Relaxed structures: P21/c La2Si2O7(011) on P-4m2 AlInP2(100) [zincblende (110)]

1 cell of La2Si2O7(011) on 4 of AlInP2(100), with [100] along [001]; the film is strained by +4.9% and +1.4% in the plane and −2.4% along its normal. The learned potential PET-MAD placed the film on the substrate, for up to three pairs of terminations. DFT then relaxed up to 6 Å on each side of the interface, with the rest of the substrate held and the rest of the film rigid, and the same atoms of each slab alone.

The interface (20 Al, 20 In, 24 La, 84 O, 40 P and 24 Si atoms), relaxed in r2SCAN+rVV10:
212
Lattice="0 5.688 0 -15.9985 0 0 0 0 53.76" pbc="T T F"
P -14.004 3.938 6.619
P -10.004 3.938 6.619
P -6.004 3.938 6.619
P -2.005 3.938 6.619
In -12.005 5.266 7.201
In -8.005 5.266 7.201
In -4.005 5.266 7.201
In -0.006 5.266 7.201
Al -13.998 2.82 8.707
Al -9.998 2.82 8.707
Al -5.999 2.82 8.707
Al -1.999 2.82 8.707
P -11.999 1.528 8.757
P -8 1.528 8.757
P -4 1.528 8.757
P 0 1.528 8.757
P -13.997 4.105 10.75
P -9.998 4.105 10.75
P -5.998 4.105 10.75
P -1.998 4.105 10.75
In -15.996 5.67 10.797
In -11.996 5.67 10.797
In -7.997 5.67 10.797
In -3.997 5.67 10.797
P -11.999 1.55 12.765
P -7.999 1.55 12.765
P -4 1.55 12.765
P 0 1.55 12.765
Al -13.999 2.844 12.765
Al -9.999 2.844 12.765
Al -5.999 2.844 12.765
Al -2 2.844 12.765
In -11.999 0 14.765
In -7.999 0 14.765
In -4 0 14.765
In 0 0 14.765
P -13.999 4.138 14.765
P -9.999 4.138 14.765
P -5.999 4.138 14.765
P -2 4.138 14.765
P -11.999 1.55 16.765
P -7.999 1.55 16.765
P -4 1.55 16.765
P 0 1.55 16.765
Al -13.999 2.844 16.765
Al -9.999 2.844 16.765
Al -5.999 2.844 16.765
Al -2 2.844 16.765
In -11.999 0 18.764
In -7.999 0 18.764
In -4 0 18.764
In 0 0 18.764
P -13.999 4.138 18.764
P -9.999 4.138 18.764
P -5.999 4.138 18.764
P -2 4.138 18.764
P -12.007 1.558 20.742
Al -9.989 2.832 20.735
Al -2.009 2.838 20.746
P -4.011 1.539 20.775
P -0.012 1.536 20.783
P -7.984 1.55 20.764
Al -14.022 2.847 20.771
Al -5.994 2.865 20.815
P -9.963 4.178 22.703
P -2.011 4.174 22.721
In -12.031 5.655 22.707
In -15.996 0.038 22.843
In -7.945 0.042 22.802
In -4.044 0.014 22.816
P -14.036 4.135 22.788
P -6.011 4.116 22.908
Al -9.926 2.478 24.302
Al -2.035 2.494 24.346
P -11.994 1.531 24.678
Al -14.041 2.765 24.742
P -8.006 1.395 24.929
P -3.997 1.452 24.872
P -0.045 1.472 24.95
Al -5.987 2.716 24.899
O -13.889 3.619 26.321
O -5.902 3.123 26.683
La -5.929 0.109 26.923
La -12.059 5.407 27.006
O -13.905 1.159 27.483
O -3.919 5.292 27.48
O -10.701 1.364 27.671
La -0.024 5.558 27.733
Si -13.931 2.748 27.773
O -10.299 4.131 27.804
O -7.457 1.585 28.09
Si -6.775 3.039 28.136
O -7.515 4.467 28.059
O -1.859 1.17 28.355
Si -10.889 2.769 28.453
O -12.517 3.184 28.495
O -15.177 3.37 28.563
Si -2.863 5.605 28.641
O -1.817 4.359 28.852
La -8.969 0.167 29.378
O -6.029 3.056 29.622
O -15.569 0.693 29.799
O -10.248 2.413 29.876
O -3.775 0.193 29.961
La -0.851 2.807 30.337
O -13.255 5.653 30.852
Si -6.898 3.084 31.041
O -8.004 4.293 31.011
O -10.619 5.256 30.971
Si -14.849 0.197 31.153
O -7.705 1.669 31.299
Si -3.322 0.176 31.507
O -15.516 4.516 31.743
O -2.274 1.423 31.833
Si -11.948 5.604 31.813
O -2.542 4.495 31.927
La -10.008 2.964 32.028
O -15.128 1.438 32.188
O -6.006 3.479 32.346
O -4.625 0.514 32.393
O -11.796 1.288 32.681
O -12.015 4.36 32.905
La -6.902 0.038 33.099
La -3.956 2.846 33.232
La -0.893 0.112 33.568
La -13.945 2.926 33.702
O -8.828 4.296 33.895
O -9.048 1.679 34.114
O -0.224 2.458 34.404
O -14.839 5.18 34.452
O -5.721 1.526 34.612
La -10.837 0.005 34.774
O -2.308 4.158 34.876
O -2.563 1.541 34.986
Si -8.915 3.05 34.996
O -5.365 4.128 35.019
Si -1.52 2.787 35.312
O -13.083 1.305 35.391
Si -6.01 2.76 35.645
Si -13.905 5.61 35.695
O -10.254 3.424 35.825
O -12.853 4.364 35.846
O -7.597 2.988 35.945
La -4.069 0.066 36.394
O -10.697 0.683 36.932
O -1.11 2.808 36.88
O -14.821 0.124 37.025
O -5.237 2.256 36.974
La -11.868 2.866 37.509
O -8.34 5.629 37.962
O -3.08 4.258 38.058
O -5.683 5.198 38.072
Si -2.025 3.014 38.209
Si -9.926 0.174 38.26
O -2.847 1.631 38.516
Si -14.414 0.146 38.594
O -13.369 1.391 38.92
O -10.573 4.495 38.884
Si -7.018 5.574 38.906
O -13.627 4.465 39.032
La -5.094 2.933 39.133
O -10.215 1.408 39.293
O -15.71 0.484 39.498
O -1.093 3.448 39.451
O -6.883 1.258 39.786
O -7.102 4.33 40.01
La -1.989 0.008 40.204
La -15.041 2.816 40.337
La -11.979 0.082 40.673
La -9.031 2.896 40.807
O -3.915 4.266 41
O -4.134 1.649 41.219
O -11.31 2.428 41.509
O -9.926 5.15 41.557
O -0.808 1.496 41.717
La -5.923 5.663 41.879
O -13.393 4.128 41.981
O -13.648 1.511 42.091
Si -4.002 3.02 42.101
O -0.452 4.098 42.124
Si -12.607 2.759 42.418
O -8.171 1.266 42.53
Si -1.116 2.742 42.726
Si -8.997 5.556 42.813
O -5.364 3.346 42.883
O -7.924 4.32 42.869
O -2.699 2.974 43.044
La -15.044 0.105 43.618
O -12.205 2.736 43.985
O -5.808 0.512 44.132
O -0.438 2.265 44.108
O -9.878 5.638 44.179
La -7.003 2.769 44.531
O -3.354 5.67 45.001
O -14.167 4.152 45.154
O -0.706 5.247 45.229
Si -13.159 2.872 45.31
Si -4.955 5.684 45.395
O -14.188 1.623 45.481
Si -9.266 5.623 45.717
O -8.334 1.287 45.792
O -8.62 4.141 45.935
O -5.307 4.158 45.89
Si -2.058 5.668 46.005
La -0.081 3.049 46.116
O -5.141 1.115 46.57
O -12.145 3.011 46.556
O -2.003 1.459 46.712
O -10.379 0.27 46.839
La -10.097 2.55 46.976
O -2.242 4.417 47.065
La -3.894 2.835 47.164

The strained slab of P21/c La2Si2O7(011) alone (24 La, 84 O and 24 Si atoms), relaxed in r2SCAN+rVV10:
132
Lattice="0 5.688 0 -15.9985 0 0 0 0 33.6" pbc="T T F"
La -5.849 5.494 6.65
O -5.513 3.206 6.837
O -13.756 4.358 6.797
O -3.774 0.109 7.103
O -14.153 1.572 7.068
O -10.745 1.529 7.369
La -15.94 5.608 7.5
Si -13.963 3.032 7.727
O -7.28 1.433 7.761
O -10.535 4.341 7.869
O -7.533 4.274 7.871
Si -6.619 2.909 7.974
La -12.397 0.105 8.092
O -1.762 1.4 8.29
Si -10.901 2.837 8.308
Si -2.812 0.161 8.393
O -1.829 4.543 8.515
O -15.217 3.521 8.63
O -12.568 2.909 8.664
La -8.861 0.134 9.106
O -15.419 0.709 9.527
O -6.051 2.926 9.527
O -3.767 0.227 9.72
O -10.137 2.361 9.657
La -0.949 2.902 10.079
O -13.241 5.668 10.633
O -10.684 5.278 10.666
O -8.024 4.294 10.834
Si -14.861 0.223 10.948
Si -6.937 3.063 10.887
O -7.759 1.666 11.183
Si -3.329 0.193 11.282
O -2.279 1.431 11.624
O -15.528 4.562 11.555
Si -11.933 5.616 11.618
O -2.541 4.508 11.72
La -10.007 2.977 11.821
O -15.128 1.452 11.981
O -6.006 3.492 12.139
O -4.624 0.528 12.186
O -11.796 1.302 12.473
O -12.014 4.373 12.697
La -6.902 0.052 12.892
La -3.956 2.86 13.025
La -0.893 0.125 13.36
La -13.944 2.939 13.494
O -8.828 4.31 13.688
O -9.047 1.693 13.906
O -0.224 2.472 14.197
O -14.839 5.194 14.245
O -5.721 1.54 14.405
La -10.836 0.019 14.567
O -2.307 4.171 14.669
O -2.562 1.555 14.778
Si -8.915 3.064 14.789
O -5.364 4.142 14.812
Si -1.519 2.801 15.104
O -13.082 1.319 15.184
Si -6.01 2.774 15.438
Si -13.905 5.623 15.488
O -10.253 3.438 15.617
O -12.853 4.377 15.639
O -7.596 3.002 15.737
La -4.069 0.08 16.186
O -10.697 0.697 16.724
O -1.109 2.822 16.673
O -14.82 0.137 16.817
O -5.237 2.27 16.767
La -11.867 2.879 17.301
O -8.339 5.643 17.754
O -3.08 4.272 17.851
O -5.682 5.212 17.865
Si -2.025 3.028 18.001
Si -9.926 0.188 18.052
O -2.846 1.645 18.308
Si -14.414 0.16 18.387
O -13.368 1.405 18.712
O -10.573 4.508 18.677
Si -7.018 5.588 18.699
O -13.627 4.478 18.825
La -5.094 2.947 18.926
O -10.215 1.422 19.086
O -1.093 3.462 19.244
O -15.71 0.498 19.291
O -6.882 1.272 19.578
O -7.101 4.343 19.802
La -1.989 0.022 19.997
La -15.041 2.829 20.13
La -11.978 0.095 20.465
La -9.031 2.909 20.599
O -3.915 4.279 20.793
O -4.134 1.663 21.011
O -11.309 2.442 21.302
O -9.926 5.164 21.35
O -0.808 1.51 21.51
La -5.923 5.677 21.672
O -13.392 4.141 21.774
O -13.648 1.525 21.883
Si -4.001 3.033 21.894
O -0.451 4.112 21.917
Si -12.607 2.773 22.21
O -8.171 1.28 22.323
Si -1.115 2.756 22.518
Si -8.997 5.57 22.605
O -5.364 3.359 22.675
O -7.924 4.334 22.662
O -2.699 2.988 22.836
La -15.043 0.119 23.411
O -12.204 2.75 23.778
O -5.808 0.526 23.924
O -0.437 2.279 23.901
O -9.878 5.652 23.971
La -7.003 2.783 24.323
O -3.353 5.683 24.793
O -14.166 4.166 24.947
O -0.705 5.261 25.021
Si -13.159 2.886 25.103
Si -4.955 0.01 25.188
O -14.188 1.637 25.274
Si -9.266 5.637 25.51
O -8.333 1.301 25.584
O -8.619 4.155 25.727
O -5.306 4.171 25.682
Si -2.058 5.682 25.798
La -0.08 3.063 25.908
O -12.144 3.025 26.348
O -5.14 1.129 26.363
O -2.003 1.473 26.504
O -10.379 0.284 26.631
La -10.097 2.563 26.768
O -2.242 4.431 26.858
La -3.893 2.849 26.956

The interface (20 Al, 20 In, 24 La, 84 O, 40 P and 24 Si atoms), relaxed in r2SCAN+rVV10:
212
Lattice="0 5.688 0 -15.9985 0 0 0 0 53.76" pbc="T T F"
P -12.002 1.447 6.545
P -8.002 1.447 6.545
P -4.002 1.447 6.545
P -0.003 1.447 6.545
Al -14.001 2.474 7.219
Al -10.001 2.474 7.219
Al -6.002 2.474 7.219
Al -2.002 2.474 7.219
In -15.997 0.021 8.67
In -11.997 0.021 8.67
In -7.998 0.021 8.67
In -3.998 0.021 8.67
P -13.998 4.163 8.838
P -9.999 4.163 8.838
P -5.999 4.163 8.838
P -1.999 4.163 8.838
P -11.998 1.526 10.757
P -7.998 1.526 10.757
P -3.999 1.526 10.757
P 0.001 1.526 10.757
Al -13.997 2.829 10.815
Al -9.998 2.829 10.815
Al -5.998 2.829 10.815
Al -1.998 2.829 10.815
In -11.999 0 12.786
In -7.999 0 12.786
In -4 0 12.786
In 0 0 12.786
P -13.999 4.138 12.786
P -9.999 4.138 12.786
P -5.999 4.138 12.786
P -2 4.138 12.786
P -11.999 1.55 14.786
P -7.999 1.55 14.786
P -4 1.55 14.786
P 0 1.55 14.786
Al -13.999 2.844 14.786
Al -9.999 2.844 14.786
Al -5.999 2.844 14.786
Al -2 2.844 14.786
In -11.999 0 16.786
In -7.999 0 16.786
In -4 0 16.786
In 0 0 16.786
P -13.999 4.138 16.786
P -9.999 4.138 16.786
P -5.999 4.138 16.786
P -2 4.138 16.786
P -11.999 1.55 18.786
P -7.999 1.55 18.786
P -4 1.55 18.786
P 0 1.55 18.786
Al -13.999 2.844 18.786
Al -9.999 2.844 18.786
Al -5.999 2.844 18.786
Al -2 2.844 18.786
P -13.976 4.162 20.738
P -6.015 4.17 20.727
In -15.985 0.022 20.815
In -8.03 0.023 20.826
In -3.99 0.002 20.774
P -10.01 4.137 20.788
P -1.988 4.152 20.771
In -11.983 0.043 20.858
Al -13.941 2.878 22.726
Al -6.029 2.865 22.694
P -15.978 1.614 22.813
P -3.996 1.599 22.774
Al -10.027 2.916 22.836
Al -1.978 2.894 22.787
P -11.972 1.537 22.945
P -8.032 1.581 22.869
In -4.04 5.41 24.412
P -13.968 4.193 24.616
P -6.009 4.004 24.687
In -7.98 5.501 24.69
In -0.033 5.602 24.674
P -2.006 4.078 24.829
P -9.968 3.985 24.919
In -11.897 5.551 24.937
O -15.917 0.907 26.667
O -7.617 0.247 26.897
La -7.807 2.793 26.915
O -12.339 0.645 26.974
La -13.919 2.466 26.985
O -15.578 3.954 27.321
O -5.746 2.972 27.508
La -1.843 2.994 27.802
Si -15.76 5.468 27.88
O -9.461 1.426 28.142
O -9.27 4.274 28.134
Si -8.597 0.057 28.214
O -12.551 3.951 28.201
Si -12.719 5.553 28.391
O -14.346 0.271 28.585
O -3.681 1.607 28.57
Si -4.694 2.882 28.702
O -1.101 5.337 28.735
O -3.65 4.147 28.798
La -10.703 2.863 29.522
O -7.886 0.097 29.72
O -11.985 0.543 29.658
O -1.248 2.272 29.812
O -5.612 2.823 30.043
La -2.741 0.137 30.364
O -15.042 3.107 30.92
O -12.353 3.441 31.144
O -9.819 4.452 31.105
Si -8.727 5.671 31.126
Si -0.641 2.82 31.198
O -9.576 1.373 31.414
Si -5.135 2.86 31.575
O -1.36 4.169 31.771
O -4.09 1.618 31.911
Si -13.748 3.13 31.886
O -4.359 4.238 31.987
La -11.825 0.082 32.088
O -0.947 1.607 32.248
O -7.823 5.255 32.406
O -6.442 2.531 32.453
O -13.613 1.757 32.74
O -13.832 4.373 32.964
La -8.72 3.007 33.159
La -5.773 0.199 33.292
La -2.711 2.933 33.627
La -15.762 0.119 33.761
O -10.646 4.437 33.955
O -10.865 1.366 34.173
O -2.042 0.587 34.464
O -0.658 3.553 34.512
O -7.539 1.519 34.672
La -12.654 3.04 34.834
O -4.125 4.575 34.936
O -4.38 1.504 35.045
O -7.182 4.605 35.079
Si -10.732 5.683 35.056
Si -3.337 0.258 35.371
O -14.9 1.74 35.451
Si -7.827 0.285 35.705
Si -15.723 3.123 35.755
O -14.67 4.37 35.906
O -12.071 5.309 35.884
O -9.414 0.057 36.004
La -5.886 2.979 36.453
O -2.927 0.237 36.94
O -7.054 0.789 37.034
O -12.514 2.362 36.992
O -0.64 2.921 37.084
La -13.685 0.18 37.568
O -10.157 3.104 38.021
O -7.5 3.535 38.132
O -4.897 4.475 38.118
Si -3.843 0.031 38.268
Si -11.743 2.871 38.319
O -4.664 1.414 38.575
Si -0.233 2.899 38.654
O -12.39 4.238 38.944
O -15.186 1.654 38.979
Si -8.835 3.159 38.966
O -15.444 4.269 39.092
La -6.912 0.112 39.193
O -12.032 1.637 39.353
O -2.91 5.285 39.511
O -1.529 2.561 39.558
O -8.7 1.787 39.846
O -8.919 4.404 40.069
La -3.807 3.037 40.264
La -0.86 0.229 40.397
La -13.796 2.964 40.732
La -10.849 0.15 40.866
O -5.732 4.467 41.06
O -5.952 1.396 41.278
O -13.127 0.617 41.569
O -11.743 3.583 41.617
O -2.625 1.549 41.777
La -7.741 3.07 41.939
O -15.21 4.606 42.041
Si -5.819 0.026 42.161
O -15.465 1.534 42.15
O -2.269 4.635 42.184
Si -14.425 0.286 42.477
O -9.989 1.779 42.59
Si -2.933 0.303 42.785
Si -10.814 3.177 42.873
O -9.741 4.413 42.929
O -7.181 5.388 42.942
O -4.516 0.071 43.103
La -0.863 2.94 43.678
O -14.022 0.309 44.045
O -2.255 0.78 44.168
O -7.625 2.533 44.191
O -11.695 3.095 44.239
La -8.82 0.276 44.59
O -5.171 3.064 45.06
O -15.984 4.581 45.214
O -2.523 3.486 45.288
Si -14.977 0.173 45.37
O -0.007 1.422 45.541
Si -6.772 3.049 45.455
Si -11.084 3.11 45.777
O -10.151 1.758 45.851
O -7.124 4.575 45.949
O -10.437 4.592 45.994
Si -3.875 3.065 46.065
La -1.898 5.684 46.175
O -13.962 0.034 46.615
O -6.958 1.93 46.63
O -3.82 1.586 46.771
O -12.196 2.775 46.898
La -11.914 0.496 47.035
O -4.059 4.316 47.125
La -5.711 0.21 47.223
